Relaxed structures from a DFT study of the gas-phase reaction MoCl5 + Si(OH)2(OSiH3)2 → Mo(OSi(OH)(OSiH3)2)Cl4 + HCl; second reactant: a molecular model of a geminal silanol, surface modeled: silica

They can include metastable forms and fragments. Learned potentials proposed many of the starting structures.

A free molecule (4 Cl, 7 H, 1 Mo, 4 O and 3 Si atoms, doublet), relaxed in ωB97X-D3(BJ):
19
pbc="F F F"
Mo 0.41 -1.426 1.913
Cl 0.396 -2.882 0.075
Cl -1.486 -2.433 2.555
Cl 0.444 -0.351 3.92
Cl 2.466 -2.201 2.359
O 0.266 -0.003 0.889
Si -0.383 0.357 -0.651
O -1.706 -0.549 -0.847
H -1.589 -1.507 -0.876
O 0.802 0.086 -1.683
Si 2.299 -0.595 -1.863
H 2.164 -1.887 -2.571
H 3.115 0.346 -2.665
H 2.911 -0.786 -0.527
O -0.804 1.897 -0.597
Si -2.062 2.788 0.011
H -3.163 2.817 -0.979
H -2.527 2.17 1.277
H -1.555 4.156 0.259

The reactants' complex (5 Cl, 8 H, 1 Mo, 4 O and 3 Si atoms, doublet), relaxed in ωB97X-D3(BJ):
21
pbc="F F F"
Mo 1.556 -2.177 -1.326
Cl 3.798 -2.002 -0.895
Cl 1.624 -0.486 -2.793
Cl 1.268 -3.348 0.59
Cl -0.78 -2.212 -1.563
Cl 1.816 -3.876 -2.722
O -1.096 -0.716 1.303
H -1.419 -1.451 0.765
Si -0.064 0.311 0.597
O 1.337 -0.479 0.096
H 2.105 -0.397 0.678
O 0.466 1.343 1.713
Si -0.207 2.331 2.854
H -0.276 1.612 4.148
H -1.57 2.726 2.42
H 0.657 3.526 2.981
O -0.646 1.052 -0.697
Si -1.873 1.046 -1.8
H -1.361 0.584 -3.109
H -2.972 0.171 -1.326
H -2.362 2.441 -1.914
